Relaxed structures: Im-3m Li(110) on Pm-3m Cu3Au(110)

9 cells of Li(110) on 4 of Cu3Au(110), with [1-11] along [1-12]; the film is strained by +1.1% and +1.1% in the plane and −0.8% along its normal. The learned potential PET-MAD placed the film on the substrate, for up to three pairs of terminations. DFT then relaxed up to 6 Å on each side of the interface, with the rest of the substrate held and the rest of the film rigid, and the same atoms of each slab alone.

The interface (Au20Cu60Li45), relaxed in r2SCAN+rVV10:
125
Lattice="7.4519 5.2693 0 -7.4519 5.2693 0 0 0 35.84" pbc="T T F"
Cu -1.863 1.419 6.653
Cu 1.862 1.419 6.653
Cu -1.863 3.848 6.654
Cu 1.863 3.848 6.654
Cu -1.863 6.688 6.653
Cu 1.862 6.688 6.653
Cu -1.863 9.117 6.654
Cu 1.863 9.117 6.654
Au 0 -0.001 7.685
Cu -3.727 2.635 7.74
Cu -0.001 2.635 7.74
Cu 3.725 2.635 7.74
Au -3.726 5.269 7.685
Au 0 5.269 7.685
Au 3.726 5.269 7.685
Cu -0.001 7.904 7.74
Cu -5.589 3.973 9.119
Cu -1.863 3.973 9.119
Cu 1.862 3.973 9.119
Cu 5.588 3.973 9.119
Cu -5.589 6.566 9.118
Cu -1.863 6.566 9.118
Cu 1.863 6.566 9.118
Cu 5.589 6.566 9.118
Cu -0.001 0 10.375
Au -3.725 2.634 10.397
Au 0.001 2.634 10.397
Cu -3.727 5.269 10.375
Cu -0.001 5.269 10.375
Cu 3.725 5.269 10.375
Au -3.725 7.903 10.397
Au 0.001 7.904 10.397
Cu -1.863 1.317 11.696
Cu 1.863 1.317 11.696
Cu -5.589 3.952 11.696
Cu -1.863 3.952 11.696
Cu 1.863 3.952 11.696
Cu 5.589 3.952 11.696
Cu -1.863 6.587 11.696
Cu 1.863 6.587 11.696
Au 0 0 13.013
Cu -3.726 2.635 13.013
Cu 0 2.635 13.013
Cu 3.726 2.635 13.013
Au -3.726 5.269 13.013
Au 0 5.269 13.013
Au 3.726 5.269 13.013
Cu 0 7.904 13.013
Cu -5.59 3.967 14.341
Cu -1.857 3.956 14.321
Cu 1.865 3.96 14.318
Cu 5.583 3.957 14.322
Cu -5.586 6.577 14.312
Cu -1.863 6.579 14.319
Cu 1.862 6.582 14.312
Cu 5.588 6.575 14.324
Au -3.728 2.637 15.594
Au 0.013 2.619 15.598
Cu -3.723 5.254 15.636
Cu 0.002 5.264 15.633
Au -3.734 7.892 15.599
Au -0.002 7.908 15.601
Cu 0.003 10.526 15.623
Cu 3.72 5.267 15.651
Cu -1.827 3.938 16.918
Cu 1.871 3.956 16.915
Cu 5.545 3.965 16.92
Cu -5.575 6.528 16.914
Cu -1.869 6.563 16.912
Cu 1.864 6.58 16.893
Cu 5.582 6.565 16.919
Cu 1.866 9.175 17.035
Cu -3.643 2.593 18.171
Cu 0.059 2.603 18.184
Cu -3.764 7.871 18.184
Cu -0.1 7.902 18.177
Au -3.673 5.216 18.304
Au 0.035 5.276 18.297
Au 7.416 5.263 18.265
Au 3.669 5.285 18.363
Li 1.75 6.732 19.522
Li -1.638 3.938 19.583
Li 1.858 3.91 19.557
Li 5.412 3.915 19.554
Li -5.512 6.41 19.565
Li -1.893 6.556 19.589
Li 5.656 6.533 19.672
Li -4.164 3.704 20.292
Li 0.575 9.237 20.266
Li 3.193 5.857 21.684
Li 3.594 2.865 21.795
Li 0.28 4.196 21.903
Li -0.39 7.017 21.951
Li 0.891 1.165 22.131
Li -3.073 5.393 22.154
Li -2.154 2.488 22.318
Li 6.057 4.606 22.316
Li 1.948 8.653 22.572
Li -0.56 1.703 24.524
Li -3.872 2.874 24.524
Li 1.924 3.46 24.524
Li -1.388 4.631 24.524
Li 4.408 5.216 24.524
Li -4.7 5.802 24.524
Li 1.096 6.387 24.524
Li -2.216 7.558 24.524
Li 0.268 9.315 24.524
Li 1.091 1.109 26.926
Li -2.221 2.28 26.926
Li 3.575 2.866 26.926
Li 0.263 4.037 26.926
Li 6.059 4.622 26.926
Li -3.049 5.208 26.926
Li 2.747 5.793 26.926
Li -0.565 6.964 26.926
Li 1.919 8.721 26.926
Li -0.569 1.703 29.275
Li -3.881 2.874 29.275
Li 1.915 3.459 29.275
Li -1.397 4.63 29.275
Li 4.399 5.216 29.275
Li -4.709 5.801 29.275
Li 1.087 6.387 29.275
Li -2.225 7.558 29.275
Li 0.259 9.314 29.275

The strained slab of Im-3m Li(110) alone (Li45), relaxed in r2SCAN+rVV10:
45
Lattice="7.4519 5.2693 0 -7.4519 5.2693 0 0 0 23.04" pbc="T T F"
Li -0.561 1.69 6.771
Li -3.873 2.861 6.771
Li 1.923 3.446 6.771
Li -1.389 4.617 6.771
Li 4.407 5.202 6.771
Li -4.701 5.788 6.771
Li 1.095 6.373 6.771
Li -2.217 7.544 6.771
Li 0.267 9.301 6.771
Li 1.1 1.099 9.12
Li -2.212 2.27 9.12
Li 3.584 2.855 9.12
Li 0.272 4.026 9.12
Li 6.068 4.612 9.12
Li -3.04 5.197 9.12
Li 2.756 5.783 9.12
Li -0.556 6.954 9.12
Li 1.928 8.71 9.12
Li -0.552 1.689 11.517
Li -3.864 2.86 11.517
Li 1.932 3.446 11.517
Li -1.38 4.617 11.517
Li 4.416 5.202 11.517
Li -4.692 5.788 11.517
Li 1.104 6.373 11.517
Li -2.208 7.544 11.517
Li 0.276 9.3 11.517
Li 1.099 1.095 13.919
Li -2.213 2.266 13.919
Li 3.583 2.852 13.919
Li 0.271 4.023 13.919
Li 6.067 4.608 13.919
Li -3.041 5.194 13.919
Li 2.755 5.779 13.919
Li -0.557 6.95 13.919
Li 1.927 8.706 13.919
Li -0.561 1.689 16.269
Li -3.873 2.86 16.269
Li 1.923 3.445 16.269
Li -1.389 4.616 16.269
Li 4.407 5.202 16.269
Li -4.701 5.787 16.269
Li 1.095 6.372 16.269
Li -2.217 7.543 16.269
Li 0.267 9.3 16.269

The interface (Au20Cu60Li45), relaxed in r2SCAN+rVV10:
125
Lattice="7.4519 5.2693 0 -7.4519 5.2693 0 0 0 35.84" pbc="T T F"
Au -3.725 2.634 6.623
Au 0.001 2.634 6.623
Au -3.725 7.903 6.623
Au 0.001 7.903 6.623
Cu -3.728 5.269 6.699
Cu -0.002 5.269 6.699
Cu 3.724 5.269 6.699
Cu 7.45 5.269 6.699
Cu -1.863 1.32 7.885
Cu 1.863 1.32 7.885
Cu -1.863 3.95 7.883
Cu 1.863 3.95 7.883
Cu -1.863 6.589 7.885
Cu 1.863 6.589 7.885
Cu -1.863 9.22 7.883
Cu 1.863 9.22 7.883
Cu -0.01 2.634 9.234
Cu 3.716 2.634 9.234
Cu -0.01 7.904 9.234
Cu 3.716 7.904 9.234
Au -7.45 5.268 9.256
Au -3.724 5.269 9.256
Au 0.002 5.269 9.256
Au 3.728 5.269 9.256
Cu -1.863 1.324 10.535
Cu 1.863 1.324 10.535
Cu -1.863 3.948 10.538
Cu 1.863 3.948 10.538
Cu -1.863 6.593 10.535
Cu 1.863 6.593 10.535
Cu -1.863 9.217 10.538
Cu 1.863 9.217 10.538
Cu 0 0 11.851
Au -3.726 2.635 11.851
Au 0 2.635 11.851
Au 3.726 2.635 11.851
Cu -3.726 5.269 11.851
Cu 0 5.269 11.851
Cu 3.726 5.269 11.851
Au 0 7.904 11.851
Cu -1.863 1.317 13.168
Cu 1.863 1.317 13.168
Cu -5.589 3.952 13.168
Cu -1.863 3.952 13.168
Cu 1.863 3.952 13.168
Cu 5.589 3.952 13.168
Cu -1.863 6.587 13.168
Cu 1.863 6.587 13.168
Cu -3.719 2.632 14.475
Cu -0.006 2.634 14.464
Cu 3.722 2.634 14.491
Au -3.726 5.27 14.465
Au -0.003 5.274 14.467
Au 3.725 5.266 14.47
Cu 0 7.901 14.533
Au 0 10.53 14.463
Cu 1.855 1.327 15.728
Cu -1.862 3.95 15.737
Cu 1.853 3.946 15.74
Cu 1.856 6.612 15.741
Cu 5.594 6.577 15.739
Cu -1.855 9.178 15.743
Cu 1.858 9.184 15.738
Cu -1.859 6.619 15.753
Au -3.685 2.621 17.11
Au -0.02 2.631 17.091
Cu -3.716 5.273 17.066
Cu -0.023 5.289 17.077
Cu 3.743 5.253 17.08
Cu -0.011 10.502 17.063
Au 3.685 2.638 17.15
Au 0.009 7.889 17.305
Cu -5.505 4.047 18.228
Cu 1.947 6.447 18.236
Cu -5.651 6.469 18.235
Cu -1.845 4.051 18.289
Cu 1.789 4.052 18.271
Cu 5.549 4.051 18.254
Cu -1.938 6.491 18.276
Cu 5.627 6.477 18.299
Li -0.076 5.419 19.647
Li 0.087 10.381 19.623
Li -3.461 2.635 19.71
Li -0.023 2.618 19.68
Li 3.753 5.197 19.719
Li -3.788 5.285 19.666
Li 3.178 2.604 19.765
Li 1.196 7.84 20.068
Li -1.567 7.955 20.247
Li 1.521 1.441 22.051
Li -1.691 2.809 22.11
Li 1.049 4.466 22.062
Li 6.236 5.087 22.099
Li -2.298 5.68 22.05
Li -4.975 4.026 22.209
Li 3.19 6.389 22.296
Li 3.99 3.215 22.433
Li 0.015 7.471 22.538
Li -0.063 2.144 24.632
Li -3.375 3.315 24.632
Li 2.421 3.901 24.632
Li -0.891 5.072 24.632
Li 4.904 5.657 24.632
Li -4.203 6.243 24.632
Li 1.593 6.828 24.632
Li -1.719 7.999 24.632
Li 0.765 9.755 24.632
Li 1.588 1.55 27.035
Li -1.724 2.721 27.035
Li 4.072 3.307 27.035
Li -5.036 3.892 27.035
Li 0.76 4.478 27.035
Li 6.556 5.063 27.035
Li -2.552 5.649 27.035
Li 3.244 6.234 27.035
Li -0.068 7.405 27.035
Li -0.073 2.144 29.384
Li -3.385 3.315 29.384
Li 2.411 3.9 29.384
Li -0.901 5.071 29.384
Li 4.895 5.656 29.384
Li -4.213 6.242 29.384
Li 1.583 6.827 29.384
Li -1.729 7.998 29.384
Li 0.755 9.755 29.384
